Relaxed point defects in ZrHf2O6 (P-31m)

Each is one defect in a periodic cell, named by the atoms that it adds and removes. Nearby atoms may have rearranged, and its site needn't be the most stable one. Unless it was free, the lattice is the bulk crystal's, which may come from another functional.

O in place of one Hf atom (Hf15O49Zr8, charge -1, atomic moments summing to 0.9 μB), loosely relaxed in r2SCAN:
72
Lattice="-2.6672 4.6198 -9.1 2.6672 -4.6198 -9.1 -10.669 0 0" pbc="T T T"
Zr -5.412 -0.018 -18.157
O -8.869 -0.01 -17.03
O -3.559 -0.013 -17.015
O -7.093 0.02 -14.861
O -1.785 0.007 -14.866
O -4.389 1.522 -14.856
O -9.724 -1.594 -14.838
O -4.439 -1.551 -14.828
O -9.759 1.368 -14.756
Zr -10.622 -0.005 -13.691
Zr -5.389 0.033 -13.689
O -3.561 -0.017 -12.503
O -6.236 1.541 -12.461
O -0.903 1.539 -12.508
O -0.896 -1.582 -12.416
O -6.258 -1.538 -12.428
O -8.872 -0.024 -12.4
Hf -2.707 1.556 -11.483
Hf -5.345 -3.077 -11.373
Hf -2.698 -1.561 -11.443
Hf -8.009 1.543 -11.358
Hf -10.685 3.066 -11.443
Hf -5.348 3.088 -11.364
Hf -0.044 -3.071 -11.279
Hf -7.996 -1.501 -11.254
O -7.104 -3.104 -10.291
O -1.805 -3.072 -10.257
O -4.439 -1.547 -10.325
O -1.848 0.01 -10.319
O -9.805 1.523 -10.284
O -4.409 1.574 -10.343
O -1.76 3.01 -10.338
O -7.105 3.084 -10.295
O 0.865 -1.511 -10.227
O -7.141 0.036 -10.232
Zr -0.21 0.022 -9.19
Zr -5.306 -0.023 -9.054
Zr -13.287 4.552 -9.117
O 1.685 -3.305 -8.095
O -6.085 -1.47 -8.013
O -3.578 -3.122 -7.895
O -0.89 -1.547 -7.923
O -3.492 -0.023 -7.907
O -11.531 1.541 -7.913
O -6.234 1.545 -7.885
O -8.853 3.005 -7.903
O -3.547 3.017 -7.915
O -9.042 -0.121 -7.732
Hf 0.091 -3.131 -6.976
Hf -5.571 -2.942 -6.84
Hf -2.684 -1.628 -6.817
O -8.749 -1.171 -6.85
Hf -2.635 1.513 -6.812
Hf -10.608 3.127 -6.834
Hf -5.302 3.063 -6.826
Hf -7.898 1.464 -6.662
O -9.768 -1.385 -5.88
O -4.439 -1.561 -5.73
O -1.766 -0.026 -5.73
O -9.763 1.544 -5.714
O -4.4 1.558 -5.735
O -6.969 0.138 -5.59
Zr -5.303 -0.026 -4.55
Zr -10.776 0.199 -4.456
O -0.879 -1.515 -3.429
O -8.925 0.002 -3.374
O -6.213 -1.561 -3.348
O -3.502 0.029 -3.335
O -6.233 1.526 -3.334
O -11.588 1.611 -3.31
O -7.143 -0.031 -1.201
O -1.758 -0.029 -1.222

O in place of one Hf atom (Hf15O49Zr8, charge -3, atomic moments summing to 0.9 μB), loosely relaxed in r2SCAN:
72
Lattice="-2.6672 4.6198 -9.1 2.6672 -4.6198 -9.1 -10.669 0 0" pbc="T T T"
Zr -5.35 -0.004 -18.109
O -8.871 -0.026 -17.018
O -3.563 0.029 -16.98
O -9.732 -1.59 -14.845
O -4.464 -1.583 -14.833
O -7.117 0.002 -14.845
O -1.778 -0.011 -14.826
O -4.431 1.487 -14.846
O -9.747 1.369 -14.731
Zr -10.625 -0.014 -13.686
Zr -5.38 0.009 -13.707
O -3.569 -0.028 -12.503
O -0.902 1.507 -12.474
O -6.251 -1.571 -12.441
O -0.896 -1.586 -12.42
O -8.874 -0.039 -12.403
O -6.247 1.526 -12.443
Hf -2.714 1.558 -11.481
Hf -2.691 -1.577 -11.44
Hf -10.684 3.065 -11.423
Hf -5.338 -3.098 -11.348
Hf -0.01 -3.091 -11.311
Hf -8 -1.558 -11.315
Hf -8.022 1.514 -11.342
Hf -5.369 3.067 -11.323
O -7.099 -3.099 -10.269
O -1.789 -3.053 -10.253
O -4.433 -1.551 -10.318
O -7.112 -0.003 -10.267
O -1.882 0.004 -10.324
O -9.833 1.524 -10.318
O -4.416 1.549 -10.315
O -1.768 2.998 -10.34
O -7.129 3.05 -10.256
O 0.867 -1.527 -10.234
Zr -0.24 -0.003 -9.207
Zr -5.304 -0.032 -9.059
Zr -2.668 4.581 -9.074
O -8.939 0.329 -8.25
O 1.75 -3.328 -8.005
O -6.071 -1.481 -7.997
O -3.588 -3.112 -7.891
O -0.874 -1.526 -7.908
O -3.5 -0.033 -7.901
O -6.216 1.528 -7.877
O -0.885 1.525 -7.917
O -3.571 3.014 -7.905
O -8.842 3.078 -7.879
O -8.609 -0.685 -7.383
Hf -5.566 -2.965 -6.833
Hf 0.236 -2.97 -6.829
Hf -2.668 -1.638 -6.801
Hf -2.671 1.517 -6.794
Hf -10.595 3.098 -6.848
Hf -5.358 3.122 -6.828
Hf -7.907 1.346 -6.685
O -9.766 1.491 -5.775
O -4.43 -1.581 -5.724
O -1.824 -0.027 -5.721
O -4.416 1.57 -5.722
O 0.682 -1.52 -5.579
O -6.929 0.148 -5.516
Zr -0.027 -0.003 -4.561
Zr -5.288 -0.037 -4.544
O -6.205 -1.579 -3.333
O -0.958 -1.536 -3.348
O -8.903 0.005 -3.345
O -3.513 0.005 -3.299
O -6.227 1.52 -3.308
O -0.916 1.569 -3.297
O -7.137 -0.037 -1.19
O -1.798 -0.038 -1.179

O in place of one Hf atom (Hf15O49Zr8, charge -5, atomic moments summing to 0.9 μB), loosely relaxed in r2SCAN:
72
Lattice="-2.6672 4.6198 -9.1 2.6672 -4.6198 -9.1 -10.669 0 0" pbc="T T T"
Zr -5.353 0.018 -18.119
O -8.898 0.041 -17.012
O -3.559 -0.022 -16.977
O -4.505 -1.608 -14.869
O -9.752 -1.562 -14.828
O -1.774 -0.079 -14.835
O -7.126 0.087 -14.837
O -4.461 1.459 -14.843
O -9.741 1.375 -14.695
Zr -5.386 -0.006 -13.68
Zr -10.631 0.001 -13.642
O -6.199 -1.597 -12.471
O -3.537 -0.04 -12.451
O -0.934 1.517 -12.517
O -0.856 -1.609 -12.422
O -6.277 1.46 -12.396
O -8.891 -0.004 -12.297
Hf -10.675 3.085 -11.53
Hf -5.285 -3.08 -11.365
Hf -7.978 -1.609 -11.411
Hf -2.67 1.551 -11.381
Hf -5.379 2.998 -11.449
Hf 0.037 -3.146 -11.345
Hf -2.601 -1.53 -11.348
Hf -8.101 1.426 -10.913
O -6.918 -0.139 -10.381
O -10.052 1.575 -10.383
O -12.435 3.084 -10.369
O -7.076 -3.131 -10.32
O -1.747 -3.102 -10.269
O -4.378 -1.588 -10.293
O -1.765 -0.006 -10.274
O -4.407 1.556 -10.294
O -9.731 -1.602 -10.241
O -7.109 3.054 -10.214
Zr -5.282 -0.045 -9.055
Zr -2.686 4.583 -9.099
Zr -10.542 -0.019 -8.926
O -8.606 0.647 -8.779
O 1.747 -3.271 -8.028
O -6.077 -1.483 -8.003
O -3.599 -3.1 -7.9
O -0.921 -1.655 -7.918
O -3.476 -0.03 -7.896
O -6.187 1.502 -7.907
O -11.522 1.58 -7.879
O -3.565 3.016 -7.904
O -8.875 3.136 -7.892
Hf 0.194 -3.095 -6.887
Hf -8.067 1.232 -6.898
Hf -5.575 -2.927 -6.804
Hf -2.658 -1.642 -6.805
O -9.712 -0.232 -6.819
Hf -2.651 1.538 -6.817
Hf -5.429 3.021 -6.769
Hf -10.613 3.18 -6.822
O -1.777 -0.035 -5.754
O -4.431 -1.552 -5.72
O -6.977 0.106 -5.672
O -4.403 1.529 -5.721
O -9.719 1.801 -5.644
O 0.692 -1.807 -5.427
Zr -10.562 0.032 -4.798
Zr -5.388 -0.054 -4.544
O -0.945 -1.59 -3.369
O -8.869 0.045 -3.447
O -0.887 1.525 -3.378
O -6.157 -1.603 -3.265
O -3.529 -0.019 -3.34
O -6.178 1.532 -3.322
O -1.789 -0.076 -1.209
O -7.127 -0.034 -1.216

O in place of one Zr atom (Hf16O49Zr7, charge -2, atomic moments summing to 1.7 μB), loosely relaxed in r2SCAN:
72
Lattice="-2.6672 4.6198 -9.1 2.6672 -4.6198 -9.1 -10.669 0 0" pbc="T T T"
O -8.624 -0.012 -17.029
O -3.575 -0.019 -16.962
O 0.862 -1.53 -14.919
O -1.741 -0.025 -14.927
O -9.786 1.524 -14.9
O -4.483 -1.57 -14.795
O -7.106 0.004 -14.824
O -4.462 1.551 -14.82
Zr -10.646 0.014 -13.64
Zr -5.393 0.033 -13.609
O -6.215 -1.525 -12.473
O -0.901 -1.529 -12.511
O -8.891 0.011 -12.495
O -3.552 -0.016 -12.503
O -11.54 1.522 -12.514
O -6.246 1.537 -12.472
Hf -0.001 -3.098 -11.352
Hf -2.668 -1.548 -11.45
Hf -8.012 1.525 -11.402
Hf -2.654 1.543 -11.373
Hf -5.338 3.117 -11.365
Hf -5.349 -3.058 -11.303
Hf -7.977 -1.57 -11.318
Hf -10.692 3.064 -11.311
O -1.813 -3.059 -10.302
O -6.973 -2.849 -10.283
O -4.401 -1.498 -10.287
O 0.856 -1.499 -10.324
O -7.101 0.045 -10.284
O -1.78 -0.046 -10.315
O -9.752 1.512 -10.29
O -4.445 1.548 -10.294
O -1.645 2.809 -10.294
O -7.153 3.059 -10.306
Zr -5.325 0.008 -9.097
Zr -0.043 -0.014 -9.122
O -3.015 4.042 -8.666
O -3.555 3.071 -8.094
O -3.537 -3.067 -7.93
O 1.624 -2.838 -7.917
O -6.205 -1.492 -7.889
O -0.933 -1.518 -7.897
O -8.897 0.021 -7.927
O -3.533 0.036 -7.874
O -0.902 1.503 -7.861
O -6.206 1.573 -7.882
O -8.853 3.055 -7.907
Hf -5.358 -3.115 -6.882
Hf 0.025 -3.055 -6.855
Hf -8.025 -1.574 -6.869
Hf -10.662 3.112 -6.881
Hf -2.693 -1.607 -6.814
Hf -8.047 1.491 -6.83
Hf -2.592 1.414 -6.666
Hf -5.473 3.081 -6.682
O -4.423 1.584 -5.763
O -9.786 -1.518 -5.691
O -4.44 -1.537 -5.744
O -7.132 0.014 -5.736
O -1.776 -0.048 -5.669
O -9.767 1.523 -5.715
Zr -10.591 -0.004 -4.48
Zr -5.376 -0.046 -4.534
O -6.221 -1.563 -3.389
O -3.584 0.007 -3.41
O -6.212 1.538 -3.39
O -0.88 -1.525 -3.319
O -8.886 0.002 -3.298
O -11.554 1.539 -3.327
O -7.059 -0.009 -1.213
O -2.082 0.001 -1.195
Zr -5.304 -0.014 -0.028

O in place of one Zr atom (Hf16O49Zr7, charge -4), loosely relaxed in r2SCAN:
72
Lattice="-2.6672 4.6198 -9.1 2.6672 -4.6198 -9.1 -10.669 0 0" pbc="T T T"
O -8.565 -0.008 -17.011
O -3.572 0.033 -17.001
O -4.386 -1.522 -14.866
O -9.791 1.515 -14.915
O -9.677 -1.581 -14.769
O -7.069 0.02 -14.81
O -1.845 0.068 -14.786
O -4.462 1.594 -14.814
Zr -5.307 0.022 -13.658
Zr -0.009 -0.018 -13.679
O -6.201 -1.515 -12.511
O -0.891 -1.54 -12.502
O -8.898 0.034 -12.5
O -3.526 -0.021 -12.503
O -11.527 1.527 -12.517
O -6.249 1.546 -12.513
Hf -7.974 -1.542 -11.353
Hf -2.655 -1.54 -11.436
Hf -8.003 1.557 -11.446
Hf -2.635 1.561 -11.368
Hf -5.334 3.105 -11.362
Hf -5.359 -3.057 -11.342
Hf 0.019 -3.106 -11.321
Hf -10.706 3.079 -11.34
O -4.502 1.429 -10.424
O -1.802 -3.054 -10.301
O -6.956 -2.793 -10.295
O -9.796 -1.484 -10.328
O -4.396 -1.521 -10.304
O -1.764 -0.033 -10.314
O -7.121 0.056 -10.314
O -9.74 1.537 -10.305
O -1.643 2.829 -10.309
O -7.149 3.076 -10.312
Zr -2.674 -4.612 -9.107
Zr -10.658 0.011 -9.108
Zr -5.34 -0.015 -9.126
O -3.879 2.49 -8.397
O -3.504 -3.046 -7.912
O 1.604 -2.791 -7.909
O -6.211 -1.501 -7.889
O -0.921 -1.476 -7.895
O -3.561 -0.048 -7.921
O -8.889 0.062 -7.907
O -11.529 1.539 -7.898
O -6.268 1.508 -7.924
O -8.829 3.076 -7.899
O -3.314 3.512 -7.474
Hf -5.331 -3.105 -6.879
Hf -8.029 -1.552 -6.871
Hf -2.663 1.597 -6.905
Hf -5.294 3.106 -6.925
Hf 0.024 -3.04 -6.828
Hf -2.673 -1.504 -6.793
Hf -7.971 1.552 -6.787
Hf -10.649 3.119 -6.833
O -4.436 1.566 -5.788
O -9.789 -1.486 -5.68
O -4.439 -1.515 -5.734
O -7.117 0.019 -5.719
O -1.792 0.058 -5.74
O -9.735 1.534 -5.701
Zr -5.328 0.015 -4.569
Zr -10.669 0.034 -4.542
O -6.222 -1.533 -3.406
O -3.562 0.014 -3.407
O -6.205 1.556 -3.396
O -0.883 -1.516 -3.335
O -8.914 0.017 -3.314
O -11.542 1.531 -3.304
O -7.061 0.007 -1.232
O -2.068 -0.014 -1.2

O in place of one Zr atom (Hf16O49Zr7, charge -6), loosely relaxed in r2SCAN:
72
Lattice="-2.6672 4.6198 -9.1 2.6672 -4.6198 -9.1 -10.669 0 0" pbc="T T T"
O -8.608 -0.004 -16.997
O -3.541 -0.027 -17.037
O -11.241 0.999 -15.92
O 0.881 -1.525 -14.927
O -4.465 -1.563 -14.833
O -7.034 -0.041 -14.843
O -4.366 1.535 -14.842
O -2.092 -0.167 -14.676
O -9.472 1.732 -14.675
Zr -10.764 0.175 -14.017
Zr -5.285 0.003 -13.673
O -0.977 -1.594 -12.605
O -8.81 0.051 -12.609
O -11.55 1.53 -12.566
O -6.157 -1.564 -12.546
O -6.183 1.538 -12.505
O -3.588 -0.022 -12.428
Hf -0.002 -3.112 -11.527
Hf -7.974 -1.553 -11.525
Hf -2.635 -1.565 -11.474
Hf -7.998 1.498 -11.474
Hf -5.363 -3.099 -11.312
Hf -2.601 1.495 -11.31
Hf -10.663 3.004 -11.307
Hf -5.303 3.098 -11.313
O 0.838 -1.452 -10.636
O -1.789 -3.1 -10.361
O -7.029 -2.823 -10.376
O -7.091 -0.001 -10.361
O -4.417 -1.56 -10.293
O -1.751 -0.102 -10.333
O -9.706 1.466 -10.332
O -4.443 1.494 -10.299
O -1.612 2.791 -10.279
O -7.111 3.043 -10.294
Zr -5.331 -0.039 -9.122
Zr -7.961 4.598 -9.123
Zr -10.48 -0.326 -9.049
O 1.211 -2.096 -8.329
O -3.468 -3.096 -7.903
O -6.207 -1.566 -7.938
O -1.065 -1.55 -7.935
O -3.568 -0.066 -7.914
O -8.791 0.149 -7.934
O -0.83 1.439 -7.881
O -6.254 1.456 -7.904
O -3.694 2.829 -7.898
O -8.829 3.059 -7.914
Hf -5.283 -3.132 -6.85
Hf 0.114 -3.12 -6.945
Hf -8.024 -1.655 -6.946
Hf -2.652 1.525 -6.923
Hf -10.666 3.06 -6.925
Hf -5.314 3.012 -6.846
Hf -2.642 -1.571 -6.738
Hf -7.989 1.51 -6.738
O -4.413 -1.534 -5.736
O 0.856 -1.484 -5.749
O -7.149 -0.069 -5.746
O -1.769 -0.029 -5.7
O -9.76 1.52 -5.701
O -4.449 1.452 -5.743
Zr -5.362 -0.042 -4.576
Zr 0.036 -0.063 -4.549
O -3.571 -0.071 -3.448
O -6.243 1.502 -3.405
O -0.875 1.516 -3.442
O -0.852 -1.558 -3.305
O -6.189 -1.523 -3.328
O -8.894 -0.041 -3.306
O -2.047 0.054 -1.273
O -7.071 -0.024 -1.197

O in place of one Zr atom (Hf16O49Zr7, charge -1, atomic moments summing to 0.9 μB), loosely relaxed in r2SCAN:
72
Lattice="-2.6672 4.6198 -9.1 2.6672 -4.6198 -9.1 -10.669 0 0" pbc="T T T"
O -8.629 -0.011 -17.036
O -3.57 -0.017 -16.965
O 0.863 -1.524 -14.914
O -1.733 -0.018 -14.934
O -9.792 1.518 -14.914
O -4.484 -1.569 -14.794
O -7.113 0.005 -14.825
O -4.461 1.551 -14.821
Zr -10.648 0.01 -13.627
Zr -5.4 0.026 -13.607
O -6.22 -1.532 -12.472
O -0.902 -1.531 -12.51
O -8.89 0.006 -12.487
O -3.554 -0.019 -12.509
O -11.539 1.524 -12.516
O -6.248 1.537 -12.476
Hf -0.002 -3.095 -11.35
Hf -2.676 -1.547 -11.441
Hf -8.008 1.529 -11.397
Hf -2.656 1.533 -11.382
Hf -5.346 3.108 -11.374
Hf -5.346 -3.059 -11.304
Hf -7.981 -1.568 -11.314
Hf -10.689 3.062 -11.316
O -1.812 -3.061 -10.303
O -6.978 -2.859 -10.275
O -4.405 -1.5 -10.285
O 0.857 -1.504 -10.314
O -7.101 0.042 -10.284
O -1.781 -0.046 -10.315
O -9.753 1.512 -10.292
O -4.445 1.545 -10.297
O -1.648 2.805 -10.292
O -7.149 3.059 -10.303
Zr -5.324 0.009 -9.103
Zr -0.045 -0.005 -9.121
O -3.008 4.043 -8.67
O -3.548 3.081 -8.091
O -3.536 -3.069 -7.934
O 1.627 -2.838 -7.929
O -6.207 -1.494 -7.894
O -0.928 -1.519 -7.894
O -8.898 0.02 -7.925
O -3.531 0.042 -7.872
O -0.904 1.506 -7.864
O -6.2 1.576 -7.882
O -8.857 3.057 -7.906
Hf -5.348 -3.107 -6.885
Hf -8.015 -1.556 -6.862
Hf -10.664 3.105 -6.873
Hf 0.011 -3.054 -6.839
Hf -2.697 -1.604 -6.824
Hf -8.039 1.496 -6.838
Hf -2.584 1.416 -6.661
Hf -5.478 3.083 -6.678
O -4.42 1.589 -5.76
O -9.781 -1.521 -5.692
O -4.442 -1.534 -5.748
O -1.775 -0.051 -5.67
O -7.128 0.015 -5.738
O -9.766 1.525 -5.718
Zr -10.593 -0.004 -4.49
Zr -5.367 -0.042 -4.532
O -6.223 -1.566 -3.394
O -3.58 0.011 -3.411
O -6.216 1.535 -3.387
O -0.879 -1.523 -3.315
O -8.89 0.004 -3.293
O -11.552 1.536 -3.322
O -7.063 -0.012 -1.21
O -2.082 -0.004 -1.192
Zr -5.302 -0.015 -0.027

O in place of one Zr atom (Hf16O49Zr7, charge -3, atomic moments summing to 0.9 μB), loosely relaxed in r2SCAN:
72
Lattice="-2.6672 4.6198 -9.1 2.6672 -4.6198 -9.1 -10.669 0 0" pbc="T T T"
O -8.621 -0.007 -17.026
O -3.641 0.041 -16.969
O -4.375 -1.532 -14.87
O 0.86 -1.53 -14.919
O -1.748 -0.007 -14.892
O -9.802 1.531 -14.907
O -7.091 -0.005 -14.832
O -4.456 1.568 -14.807
Zr -5.334 -0.001 -13.653
Zr -10.662 0.026 -13.641
O -6.193 -1.529 -12.494
O -0.88 -1.53 -12.506
O -8.887 0.015 -12.512
O -3.536 -0.006 -12.502
O -11.541 1.527 -12.508
O -6.237 1.526 -12.501
Hf -2.651 -1.533 -11.459
Hf -7.999 1.537 -11.435
Hf -5.333 3.105 -11.401
Hf -5.338 -3.056 -11.302
Hf 0.008 -3.1 -11.325
Hf -7.969 -1.555 -11.339
Hf -2.642 1.554 -11.325
Hf -10.679 3.067 -11.311
O -1.809 -3.05 -10.308
O -6.965 -2.823 -10.288
O -9.793 -1.498 -10.326
O -4.387 -1.497 -10.293
O -7.097 0.047 -10.303
O -1.763 -0.046 -10.304
O -9.737 1.508 -10.3
O -4.473 1.514 -10.339
O -12.291 2.821 -10.28
O -7.147 3.063 -10.322
Zr -5.328 -0.004 -9.113
Zr -0.002 -0.006 -9.103
O -3.671 3.988 -8.243
O -3.588 2.629 -8.116
O -3.544 -3.064 -7.933
O -9.07 -2.765 -7.919
O -6.199 -1.488 -7.892
O -0.934 -1.509 -7.893
O -3.539 0.007 -7.867
O -8.878 0.066 -7.914
O -6.221 1.558 -7.924
O -8.851 3.06 -7.92
O -0.863 1.464 -7.839
Hf -5.363 -3.118 -6.872
Hf -8.016 -1.53 -6.883
Hf -10.663 3.106 -6.906
Hf -5.316 3.114 -6.892
Hf 0.025 -3.033 -6.834
Hf -2.702 -1.605 -6.82
Hf -7.99 1.552 -6.792
Hf -2.591 1.414 -6.656
O -9.774 -1.505 -5.68
O -4.442 -1.533 -5.737
O -1.761 -0.069 -5.66
O -7.119 0.033 -5.726
O -9.745 1.544 -5.699
O -4.436 1.578 -5.739
Zr -5.352 -0.003 -4.554
Zr -10.588 0.009 -4.494
O -6.215 -1.553 -3.398
O -3.568 0.019 -3.418
O -6.21 1.549 -3.387
O -0.856 -1.518 -3.307
O -8.885 0.008 -3.294
O -11.55 1.537 -3.326
O -7.061 -0.003 -1.216
O -2.093 -0.021 -1.197
Zr -5.306 -0.007 -0.031

O in place of one Zr atom (Hf16O49Zr7, charge -5, atomic moments summing to 0.9 μB), loosely relaxed in r2SCAN:
72
Lattice="-2.6672 4.6198 -9.1 2.6672 -4.6198 -9.1 -10.669 0 0" pbc="T T T"
O -8.632 -0.013 -17.017
O -3.535 -0.004 -17.049
O -0.554 0.875 -15.683
O -4.443 -1.55 -14.852
O 0.9 -1.558 -14.913
O -7.043 -0.029 -14.863
O -4.385 1.554 -14.854
O -2.1 -0.143 -14.715
O -9.498 1.737 -14.732
Zr -10.699 0.071 -13.821
Zr -5.298 -0.002 -13.686
O -6.164 -1.557 -12.556
O -0.939 -1.548 -12.606
O -8.853 0.043 -12.608
O -3.565 -0.013 -12.462
O -11.544 1.519 -12.548
O -6.197 1.531 -12.518
Hf 0.003 -3.126 -11.497
Hf -7.961 -1.563 -11.497
Hf -2.642 -1.551 -11.471
Hf -8.001 1.515 -11.472
Hf -5.35 -3.105 -11.344
Hf -2.603 1.509 -11.297
Hf -10.673 3.011 -11.298
Hf -5.303 3.084 -11.343
O -9.816 -1.473 -10.585
O -1.786 -3.088 -10.371
O -7.004 -2.824 -10.378
O -7.1 0.004 -10.372
O -4.41 -1.551 -10.315
O -1.749 -0.1 -10.332
O -9.705 1.467 -10.332
O -4.454 1.488 -10.312
O -12.288 2.806 -10.274
O -7.119 3.045 -10.314
Zr -5.34 -0.049 -9.139
Zr -10.475 -0.325 -9.028
O -9.41 -2.172 -8.247
O -3.47 -3.083 -7.929
O -6.232 -1.56 -7.948
O -1.053 -1.552 -7.929
O -3.576 -0.058 -7.927
O -8.793 0.134 -7.926
O -11.493 1.431 -7.887
O -6.263 1.464 -7.929
O -3.672 2.847 -7.919
O -8.828 3.066 -7.925
Hf -5.275 -3.135 -6.914
Hf 0.066 -3.097 -6.904
Hf -8.02 -1.62 -6.891
Hf -2.647 1.534 -6.93
Hf -5.317 2.995 -6.927
Hf -10.673 3.064 -6.931
Hf -2.665 -1.546 -6.751
Hf -7.998 1.529 -6.746
O -4.434 -1.54 -5.751
O -7.154 -0.05 -5.751
O -4.454 1.471 -5.764
O 0.858 -1.488 -5.729
O -1.775 -0.026 -5.708
O -9.758 1.526 -5.707
Zr -5.35 -0.033 -4.586
Zr 0.028 -0.049 -4.543
O -3.57 -0.057 -3.456
O -6.205 -1.535 -3.358
O -11.544 1.519 -3.426
O -6.225 1.515 -3.418
O -0.854 -1.557 -3.314
O -8.893 -0.038 -3.314
O -2.052 0.035 -1.275
O -7.061 -0.017 -1.212
Zr -5.293 -0.018 -0.038

Hf in place of one O atom (Hf17O47Zr8, charge +2), loosely relaxed in r2SCAN:
72
Lattice="-2.6672 4.6198 -9.1 2.6672 -4.6198 -9.1 -10.669 0 0" pbc="T T T"
O -3.5 -0.038 -17.002
O -9.778 -1.479 -14.914
O -4.444 1.529 -14.874
O -4.444 -1.587 -14.817
O -1.814 -0.013 -14.806
O -7.061 -0.127 -14.717
O -9.888 1.547 -14.688
Zr -0.079 -0.068 -13.592
Zr -5.23 0 -13.644
O -6.258 -1.503 -12.515
O -8.899 -0.014 -12.461
O -6.268 1.525 -12.527
O -0.955 -1.56 -12.413
O -3.569 -0.058 -12.38
O -0.899 1.52 -12.415
Hf -5.37 -3.08 -11.735
Hf -5.347 3.069 -11.512
Hf -0.001 -3.079 -11.388
Hf -8.015 -1.559 -11.366
Hf -8.017 1.505 -11.372
Hf -2.659 1.52 -11.366
Hf -10.676 3.051 -11.359
Hf -2.689 -1.57 -11.239
O -7.043 -3.105 -10.33
O -1.775 -3.12 -10.258
O 0.887 -1.542 -10.298
O -7.107 -0.027 -10.283
O -9.768 1.547 -10.28
O -4.477 1.553 -10.316
O -7.073 3.029 -10.307
O -1.811 3.057 -10.308
O -4.533 -1.687 -10.229
O -1.802 -0.013 -10.247
Zr -10.656 -0.012 -9.089
Zr -5.333 0.138 -9.106
Zr -7.817 4.49 -9.095
Zr -2.865 4.481 -9.111
Hf -5.437 -3.282 -8.917
O -3.614 -3.123 -7.868
O 1.788 -3.118 -7.909
O -0.877 -1.566 -7.929
O -8.86 -0.036 -7.915
O -3.559 0.001 -7.941
O -6.23 1.542 -7.901
O -11.544 1.571 -7.93
O -3.605 3.009 -7.907
O -8.872 3.077 -7.921
O -6.134 -1.676 -7.815
Hf -2.681 -1.568 -6.915
Hf -10.662 3.112 -6.854
Hf 0.014 -3.075 -6.816
Hf -7.987 -1.58 -6.841
Hf -8.032 1.507 -6.818
Hf -2.63 1.518 -6.837
Hf -5.333 3.048 -6.744
Hf -5.31 -3.084 -6.097
O -9.765 -1.553 -5.768
O -7.092 -0.024 -5.764
O -1.763 -0.025 -5.789
O -9.791 1.548 -5.765
O -4.319 -1.41 -5.658
O -4.397 1.547 -5.725
Zr -0.046 -0.033 -4.605
Zr -5.319 0.057 -4.542
O -0.89 -1.593 -3.408
O -8.89 -0.073 -3.437
O -3.559 0.019 -3.376
O -0.888 1.532 -3.366
O -6.182 1.581 -3.398
O -6.217 -1.536 -3.334
O -1.854 -0.037 -1.268
O -7.138 0.046 -1.167

Hf in place of one O atom (Hf17O47Zr8, charge +4), loosely relaxed in r2SCAN:
72
Lattice="-2.6672 4.6198 -9.1 2.6672 -4.6198 -9.1 -10.669 0 0" pbc="T T T"
O -3.494 -0.047 -16.99
Hf -8.019 1.5 -15.145
O -9.777 -1.482 -14.912
O -4.461 1.533 -14.89
O -4.452 -1.603 -14.79
O -1.821 -0.002 -14.789
O -7.046 -0.133 -14.72
O -9.912 1.535 -14.685
Zr -0.097 -0.071 -13.575
Zr -5.208 0.015 -13.648
O -6.268 -1.494 -12.516
O -8.882 -0.017 -12.462
O -6.292 1.521 -12.542
O -0.958 -1.569 -12.402
O -3.565 -0.046 -12.364
O -0.899 1.52 -12.403
Hf -5.364 -3.107 -11.92
Hf -5.365 3.053 -11.561
Hf -0.007 -3.073 -11.385
Hf -8.008 -1.549 -11.361
Hf -2.648 1.531 -11.354
Hf -10.675 3.049 -11.36
Hf -8.025 1.502 -11.349
Hf -2.687 -1.568 -11.231
O -6.939 -3.109 -10.306
O -9.761 -1.564 -10.288
O -7.098 -0.022 -10.267
O -9.777 1.553 -10.273
O -4.47 1.589 -10.316
O -7.064 3.026 -10.313
O -1.805 3.104 -10.279
O -1.779 -3.127 -10.249
O -4.555 -1.676 -10.247
O -1.803 -0.012 -10.241
Zr -10.655 -0.016 -9.087
Zr -5.332 0.232 -9.118
Zr -7.771 4.461 -9.076
Zr -2.962 4.471 -9.131
Hf -5.346 -3.151 -8.98
O -3.567 0.007 -7.951
O -3.649 -3.143 -7.885
O 1.792 -3.131 -7.925
O -0.897 -1.567 -7.931
O -8.855 -0.045 -7.917
O -11.533 1.573 -7.918
O -6.224 1.573 -7.898
O -3.618 3.031 -7.909
O -8.871 3.071 -7.922
O -6.11 -1.719 -7.774
Hf -2.69 -1.554 -6.919
Hf 0.011 -3.067 -6.82
Hf -7.992 -1.583 -6.834
Hf -8.011 1.496 -6.842
Hf -2.631 1.529 -6.846
Hf -10.638 3.064 -6.803
Hf -5.338 3.053 -6.689
O 0.899 -1.556 -5.777
O -7.086 -0.027 -5.765
O -1.79 -0.03 -5.797
O -4.339 -1.461 -5.655
O -9.765 1.543 -5.743
O -4.389 1.542 -5.724
Zr -0.073 -0.055 -4.613
Zr -5.299 0.041 -4.556
O -8.905 -0.108 -3.477
O -0.892 -1.592 -3.407
O -3.545 0.025 -3.385
O -6.158 1.577 -3.405
O -6.216 -1.54 -3.337
O -11.532 1.504 -3.322
O -1.874 -0.06 -1.227
O -7.214 0.113 -1.206
